Relaxed surfaces of OTe31Cd16Zn16 (Cmm2)

Miller indices refer to the conventional cell with roughly a = 17.6 Å, b = 17.6 Å, c = 12.5 Å. A slab's termination, or an adsorbate's site, needn't be the most stable one. Unless it was free, the lattice is the bulk crystal's, which may come from another functional.

A (111) slab (32 Cd, 2 O, 62 Te and 32 Zn atoms), relaxed in r2SCAN with the first 64 atoms held:
128
Lattice="12.5161 0 0 0.033 17.8149 0 0 0 30.4804" pbc="T T F"
Te 3.06 0.942 12.047
Zn 10.984 7.743 12.008
Te 3.132 9.9 11.958
Te 9.41 9.881 11.972
Te 9.53 0.869 12.056
Cd 4.679 3.268 12.075
Cd 10.952 3.277 12.078
Zn 4.709 7.763 12.07
Cd 10.972 12.198 12.072
Cd 4.667 12.253 12.077
Zn 4.708 16.651 12.079
Te 3.141 5.616 12.151
Te 9.408 5.61 12.157
Te 3.053 14.591 12.231
Te 9.529 14.599 12.223
Zn 11.353 16.599 12.521
Te 0.016 7.687 14.201
Te 6.275 7.696 14.211
Zn 1.228 14.915 14.227
O 0.033 16.546 14.154
Te 6.291 16.602 14.209
Cd 1.296 0.676 14.257
Cd 7.849 1.103 14.28
Zn 1.565 5.495 14.285
Zn 7.84 5.557 14.304
Cd 7.842 10.02 14.307
Cd 1.559 10.075 14.283
Zn 7.874 14.473 14.285
Te 0.04 3.273 14.379
Te 6.271 3.411 14.384
Te 6.275 12.353 14.382
Te 0.031 12.473 14.376
Cd 11.253 16.674 16.097
Te 3.019 14.477 16.318
Te 3.139 5.487 16.423
Te 9.417 5.472 16.443
Te 9.489 14.468 16.391
Te 3.031 1.166 16.513
Zn 4.662 3.313 16.495
Zn 10.968 3.315 16.498
Cd 4.707 7.823 16.532
Zn 4.65 12.323 16.489
Zn 10.987 12.281 16.506
Cd 4.7 16.703 16.524
Te 9.485 1.121 16.558
Cd 10.99 7.799 16.588
Te 3.125 10.146 16.618
Te 9.424 10.135 16.629
Te 6.275 12.193 18.65
Zn 1.548 1.134 18.707
Zn 7.854 1.131 18.705
Te 6.258 3.29 18.655
Te 12.516 3.292 18.656
Cd 1.577 5.615 18.739
Te 12.533 12.205 18.662
Cd 1.597 14.529 18.726
Cd 7.87 14.526 18.716
Te 12.509 16.83 18.692
Cd 7.882 5.621 18.794
Zn 7.899 10.034 18.808
Zn 1.562 10.05 18.765
Te 6.278 16.836 18.83
Te 6.274 7.928 18.865
Te 12.518 7.923 18.985
Te 3.189 5.333 7.286
Te 9.359 5.344 7.291
Te 3.167 14.278 7.283
Te 9.454 14.31 7.331
Te 2.91 1.129 7.494
Te 9.207 1.106 7.524
Te 2.966 10.067 7.452
Te 9.154 10.071 7.468
Cd 4.297 7.732 8.076
Cd 10.499 7.734 8.068
Cd 4.329 16.64 8.102
Zn 4.314 3.187 8.192
Zn 10.539 3.224 8.179
Zn 4.329 12.149 8.171
Zn 10.554 12.13 8.17
Cd 10.599 16.639 8.281
Cd 1.707 5.491 9.677
Cd 7.928 5.478 9.715
Zn 1.636 9.954 9.723
Cd 1.743 14.419 9.7
Zn 1.627 1.02 9.786
Zn 7.965 0.974 9.836
Te 6.34 3.124 9.817
Te 0.059 3.19 9.771
Zn 7.878 9.966 9.77
Te 0.076 12.109 9.762
Te 6.341 12.156 9.812
Cd 8.041 14.448 9.757
Te 0.069 7.801 9.89
Te 6.323 7.808 9.953
Te 6.348 16.704 9.986
Te 0.118 16.7 10.152
Te 3.132 1.113 20.85
Te 9.429 1.103 20.853
Te 3.147 9.989 20.916
Te 9.478 9.946 20.978
Te 3.181 14.608 21.042
Te 9.443 14.615 21.047
Zn 11.022 16.766 20.96
Cd 4.755 3.423 21.114
Cd 11.049 3.412 21.1
Te 3.116 5.753 21.1
Zn 4.726 7.859 21.057
Cd 4.809 12.292 21.119
Cd 11.053 12.293 21.097
Zn 4.744 16.785 21.059
Te 9.425 5.733 21.163
Zn 11.085 7.805 21.257
Zn 0.884 6.053 22.495
O 0.028 7.74 22.511
Cd 0.894 9.723 22.564
Zn 1.136 14.47 22.64
Cd 7.379 1.17 22.708
Cd 1.077 1.304 22.717
Zn 7.345 5.683 22.717
Zn 7.404 14.594 22.651
Cd 7.376 10.077 22.773
Te 12.341 16.667 23.24
Te 6.041 16.677 23.347
Te 5.989 7.773 23.382
Te 6.203 3.523 23.535
Te 12.499 3.779 23.482
Te 12.535 12.242 23.488
Te 6.245 12.466 23.541

A (010) slab (32 Cd, 2 O, 62 Te and 32 Zn atoms), relaxed in r2SCAN:
128
Lattice="12.6776 0 0 0 17.6771 0 0 0 32.1084" pbc="T T F"
Te 10.99 4.259 6.656
Te 4.975 4.522 6.719
Zn 4.767 2.142 6.845
Te 4.618 17.329 7.01
Te 11.216 17.635 7.217
Zn 9.973 2.264 7.705
Zn 9.495 16.291 8.257
Zn 2.618 0.01 8.563
Cd 12.39 4.609 8.952
Cd 6.398 4.473 9.09
Te 1.777 6.503 9.1
Te 8.307 6.526 9.115
Te 1.833 10.994 9.14
Te 8.264 10.993 9.153
Cd 6.147 0.089 9.368
Te 1.437 2.075 9.565
Te 8.1 2.087 9.55
Te 1.343 15.659 9.703
Cd 0.388 8.718 9.883
Cd 6.831 8.687 9.863
Te 7.861 15.527 9.921
Cd 12.099 0.114 10.016
Cd 6.636 12.919 10.045
Cd 0.298 13.032 9.981
Te 4.629 4.322 11.425
Zn 9.419 6.346 11.444
Zn 3.034 6.442 11.378
Te 4.553 8.75 11.449
Te 10.985 4.146 11.473
Zn 3.078 10.974 11.468
Zn 9.471 11.059 11.51
Te 10.883 8.768 11.591
Te 4.457 13.291 11.64
Te 10.835 13.456 11.637
Te 4.56 0.026 11.701
Zn 9.666 1.756 11.744
Zn 3.031 2.219 11.671
O 10.74 0.023 11.832
Zn 2.991 15.591 11.756
Zn 9.669 16.05 11.927
Cd 12.311 0.02 13.579
Cd 6.255 4.354 13.694
Cd 12.608 4.398 13.726
Te 1.675 6.589 13.702
Te 8.006 6.563 13.706
Cd 6.251 8.778 13.706
Te 1.654 11.022 13.747
Te 7.986 11.027 13.745
Cd 12.605 8.793 13.829
Te 1.566 2.114 13.877
Te 8.054 2.148 13.854
Cd 6.248 13.242 13.866
Cd 12.591 13.228 13.858
Te 1.531 15.53 13.945
Cd 6.282 17.669 13.948
Te 8.041 15.475 13.953
Zn 9.446 6.585 15.913
Te 4.553 4.385 15.991
Te 10.915 4.378 16
Zn 3.054 6.607 15.954
Te 4.554 8.805 15.958
Zn 3.055 11.003 16.006
Zn 9.42 11.021 15.992
Te 10.893 17.648 16.031
Zn 3.055 2.164 16.102
Zn 9.42 2.183 16.116
Te 10.893 8.809 16.077
Te 4.553 13.223 16.117
Te 10.915 13.217 16.109
Zn 3.054 15.445 16.155
Zn 9.446 15.424 16.196
Te 4.554 17.643 16.151
Cd 6.248 4.404 18.242
Cd 12.591 4.39 18.25
Te 8.041 6.636 18.156
Te 1.531 6.692 18.164
Cd 6.282 8.831 18.16
Te 1.566 10.953 18.232
Te 8.054 10.987 18.254
Cd 12.605 17.632 18.279
Te 1.654 2.183 18.362
Te 7.986 2.188 18.363
Cd 6.255 13.193 18.414
Cd 12.608 13.237 18.383
Te 1.675 15.427 18.407
Te 8.006 15.402 18.402
Cd 6.251 17.617 18.403
Cd 12.311 8.859 18.53
Zn 9.669 7.211 20.182
O 10.74 8.862 20.276
Zn 2.991 6.752 20.352
Te 4.56 8.864 20.407
Zn 9.666 10.594 20.364
Zn 3.031 11.058 20.437
Te 4.457 4.453 20.468
Te 10.835 4.617 20.472
Te 10.883 17.606 20.518
Zn 3.078 2.135 20.64
Zn 9.471 2.221 20.598
Te 10.985 12.984 20.635
Te 4.629 13.16 20.684
Zn 9.419 15.184 20.665
Zn 3.034 15.281 20.731
Te 4.553 17.589 20.659
Cd 6.636 4.08 22.063
Cd 0.298 4.194 22.127
Cd 12.099 8.952 22.092
Te 7.861 6.689 22.188
Cd 6.831 17.525 22.246
Cd 0.388 17.557 22.225
Te 1.343 6.821 22.406
Te 1.437 10.914 22.544
Te 8.1 10.925 22.558
Cd 6.147 8.927 22.74
Te 1.833 2.155 22.969
Te 8.264 2.154 22.956
Cd 6.398 13.311 23.018
Te 1.777 15.342 23.008
Te 8.307 15.365 22.993
Cd 12.39 13.447 23.157
Zn 2.618 8.849 23.545
Zn 9.495 7.452 23.852
Zn 9.973 11.103 24.403
Te 11.216 8.796 24.891
Te 4.618 8.491 25.099
Zn 4.767 10.98 25.264
Te 4.975 13.36 25.389
Te 10.99 13.098 25.452

A (111) slab (32 Cd, 2 O, 62 Te and 32 Zn atoms), relaxed in r2SCAN with the first 63 atoms held:
128
Lattice="12.5161 0 0 0.033 17.8149 0 0 0 30.3139" pbc="T T F"
Te 9.489 5.446 11.623
Te 3.019 5.455 11.55
Zn 4.65 3.301 11.721
Zn 10.987 3.259 11.738
Te 3.064 9.96 11.745
Zn 4.695 12.106 11.727
Zn 11.001 12.108 11.731
Te 3.172 14.28 11.656
Te 9.45 14.265 11.675
Cd 4.7 7.681 11.756
Te 9.518 9.915 11.791
Cd 4.74 16.616 11.765
Cd 11.023 16.592 11.821
Te 3.125 1.124 11.851
Te 9.424 1.114 11.861
Te 0.016 3.184 13.895
Te 6.275 3.171 13.882
Cd 7.87 5.504 13.949
Te 12.509 7.808 13.925
Zn 1.581 9.928 13.939
Zn 7.887 9.924 13.938
Te 0.033 12.085 13.888
Te 6.291 12.084 13.887
Zn 1.562 1.029 13.998
Zn 7.899 1.012 14.04
Cd 1.597 5.507 13.958
Cd 1.61 14.409 13.972
Cd 7.915 14.415 14.027
Te 6.278 7.815 14.063
Te 6.307 16.721 14.097
Te 0.035 16.716 14.217
Zn 10.984 7.743 16.147
Te 3.132 9.9 16.097
Te 9.41 9.881 16.112
Te 3.06 0.942 16.186
Te 9.53 0.869 16.196
Cd 4.679 3.268 16.214
Cd 10.952 3.277 16.217
Zn 4.709 7.763 16.209
Cd 10.972 12.198 16.211
Cd 4.667 12.253 16.216
Zn 4.708 16.651 16.218
Te 3.141 5.616 16.29
Te 9.408 5.61 16.296
Te 3.053 14.591 16.37
Te 9.529 14.599 16.362
Zn 11.353 16.599 16.661
Te 0.016 7.687 18.34
Te 6.275 7.696 18.35
O 0.033 16.546 18.293
Te 6.291 16.602 18.348
Cd 1.296 0.676 18.396
Cd 7.849 1.103 18.419
Zn 1.565 5.495 18.424
Zn 7.84 5.557 18.444
Cd 7.842 10.02 18.446
Cd 1.559 10.075 18.422
Zn 7.874 14.473 18.424
Zn 1.228 14.915 18.367
Te 0.04 3.273 18.518
Te 6.271 3.411 18.523
Te 6.275 12.353 18.522
Te 0.031 12.473 18.515
Te 9.369 0.834 7.014
Te 3.099 0.898 7.007
Te 2.907 9.71 7.094
Te 2.681 5.658 7.244
Te 9.85 9.576 7.203
Te 9.203 14.431 7.179
Te 2.921 14.458 7.16
Te 9.531 5.689 7.313
Cd 10.541 3.174 7.821
Cd 10.597 12.158 7.82
Cd 4.084 3.342 7.882
Zn 4.201 7.635 7.905
Cd 4.139 12.075 7.874
Zn 10.559 16.515 7.909
Zn 4.277 16.553 7.87
Zn 11.104 7.543 8.309
Cd 8.033 9.859 9.344
Cd 7.902 1.023 9.425
Cd 1.649 1.054 9.41
Zn 7.948 5.478 9.414
Te 6.309 7.598 9.406
Cd 1.351 9.469 9.44
Zn 1.242 5.89 9.464
Zn 1.651 14.301 9.455
Zn 7.888 14.312 9.467
Te 0.092 16.493 9.505
Te 6.332 16.493 9.453
Te 6.292 3.365 9.59
O 0.062 7.521 9.577
Te 6.329 12.141 9.592
Te 0.074 3.426 9.654
Te 0.131 12.097 9.664
Cd 11.239 7.656 11.446
Cd 11.335 16.667 20.287
Te 3.08 14.513 20.418
Te 9.535 14.461 20.488
Te 3.093 1.147 20.6
Te 3.169 5.489 20.551
Te 9.45 5.479 20.56
Te 9.531 1.126 20.655
Zn 4.694 3.309 20.678
Zn 11.023 3.328 20.717
Te 9.448 10.133 20.746
Te 3.162 10.153 20.73
Zn 11.038 12.281 20.721
Zn 4.677 12.361 20.669
Cd 4.781 7.817 20.785
Cd 11.06 7.797 20.803
Cd 4.827 16.702 20.822
Zn 7.477 1.12 22.25
Zn 1.128 1.194 22.267
Zn 1.136 10.082 22.344
Zn 7.365 10.115 22.3
Cd 1.131 5.556 22.416
Cd 7.355 5.558 22.374
Cd 1.162 14.43 22.382
Cd 7.488 14.528 22.351
Te 6.05 3.182 22.935
Te 6.033 12.248 22.937
Te 12.436 16.838 22.895
Te 12.284 3.244 23.039
Te 12.285 12.158 23.049
Te 12.511 7.938 23.214
Te 6.243 7.957 23.189
Te 6.312 16.861 23.202

A (100) slab (32 Cd, 2 O, 62 Te and 32 Zn atoms), relaxed in r2SCAN with the first 64 atoms held:
128
Lattice="12.6776 0 0 0 17.7237 0 0 0 30.3641" pbc="T T F"
Te 10.942 0 11.419
Te 4.622 0 11.578
Cd 6.381 2.195 11.552
Cd 12.671 2.191 11.602
Te 4.624 4.431 11.609
Te 10.973 4.431 11.609
Cd 12.671 6.671 11.617
Te 4.622 8.862 11.641
Cd 12.671 11.053 11.617
Te 4.624 13.293 11.609
Te 10.973 13.293 11.609
Cd 6.381 15.529 11.552
Cd 12.671 15.533 11.602
Cd 6.381 6.667 11.667
Cd 6.381 11.057 11.667
Te 10.942 8.862 11.8
Zn 9.53 0 13.728
Zn 3.18 0 13.811
Te 1.709 2.216 13.813
Te 8.072 2.225 13.799
Zn 3.123 4.464 13.836
Zn 9.512 4.457 13.825
Zn 3.126 8.862 13.837
Zn 3.123 13.259 13.836
Zn 9.512 13.266 13.825
Te 1.709 15.508 13.813
Te 8.072 15.499 13.799
Te 1.607 6.693 13.911
Te 8.152 6.728 13.892
Te 1.607 11.03 13.911
Te 8.152 10.996 13.892
Zn 9.786 8.862 14.336
Te 4.637 0 16.029
Te 10.956 0 16.029
Cd 6.358 2.214 16.029
Cd 12.663 2.254 16.029
Te 4.619 4.429 16.029
Te 10.988 4.54 16.029
Cd 6.338 6.634 16.029
Cd 12.351 7.031 16.029
Te 4.626 8.862 16.029
O 10.895 8.862 16.029
Cd 12.351 10.693 16.029
Cd 6.338 11.09 16.029
Te 10.988 13.184 16.029
Te 4.619 13.295 16.029
Cd 6.358 15.509 16.029
Cd 12.663 15.47 16.029
Zn 9.786 8.862 17.721
Te 1.607 6.693 18.146
Te 1.607 11.03 18.146
Zn 3.18 0 18.246
Te 1.709 2.216 18.245
Zn 3.123 4.464 18.221
Zn 9.512 4.457 18.232
Te 8.152 6.728 18.165
Zn 3.126 8.862 18.22
Te 8.152 10.996 18.165
Zn 3.123 13.259 18.221
Zn 9.512 13.266 18.232
Te 1.709 15.508 18.245
Zn 9.53 0 18.329
Te 8.072 2.225 18.258
Te 8.072 15.499 18.258
Te 4.41 0 6.952
Te 10.818 4.261 6.999
Te 4.436 4.462 6.978
Te 4.475 8.862 7.009
Te 4.436 13.262 6.978
Te 10.818 13.463 6.999
Te 10.821 8.862 7.133
Cd 5.861 2.22 7.636
Cd 5.861 15.504 7.636
Cd 12.23 6.542 7.697
Cd 5.923 6.645 7.727
Cd 5.923 11.079 7.727
Cd 12.23 11.181 7.697
O 11.061 0 7.869
Cd 11.994 1.909 7.855
Cd 11.994 15.814 7.855
Zn 9.603 0 9.087
Zn 3.193 0 9.295
Te 1.686 2.194 9.327
Te 8.079 2.182 9.274
Zn 3.203 4.418 9.299
Zn 9.572 4.402 9.314
Zn 3.233 8.862 9.32
Zn 3.203 13.306 9.299
Zn 9.572 13.322 9.314
Te 1.686 15.529 9.327
Te 8.079 15.542 9.274
Te 1.729 6.642 9.395
Te 8.097 6.631 9.42
Te 1.729 11.082 9.395
Te 8.097 11.093 9.42
Zn 9.579 8.862 9.453
Te 11.06 8.862 20.129
Te 4.706 0 20.409
Te 11.047 4.436 20.405
Te 4.699 4.498 20.361
Te 4.675 8.862 20.372
Te 4.699 13.225 20.361
Te 11.047 13.287 20.405
Te 11.045 0 20.485
Cd 6.507 6.705 20.527
Cd 6.507 11.019 20.527
Cd 0.122 2.227 20.62
Cd 6.423 2.25 20.59
Cd 0.119 6.671 20.576
Cd 0.119 11.052 20.576
Cd 0.122 15.496 20.62
Cd 6.423 15.473 20.59
Zn 9.17 8.862 21.927
Zn 9.111 4.428 22.127
Zn 2.791 4.457 22.13
Zn 2.772 8.862 22.137
Zn 2.791 13.267 22.13
Zn 9.111 13.295 22.127
Zn 2.787 0 22.157
Zn 9.067 0 22.179
Te 1.644 6.655 22.938
Te 8.054 6.693 22.873
Te 8.054 11.031 22.873
Te 1.644 11.069 22.938
Te 1.699 2.233 22.955
Te 7.962 2.236 22.952
Te 1.699 15.491 22.955
Te 7.962 15.488 22.952
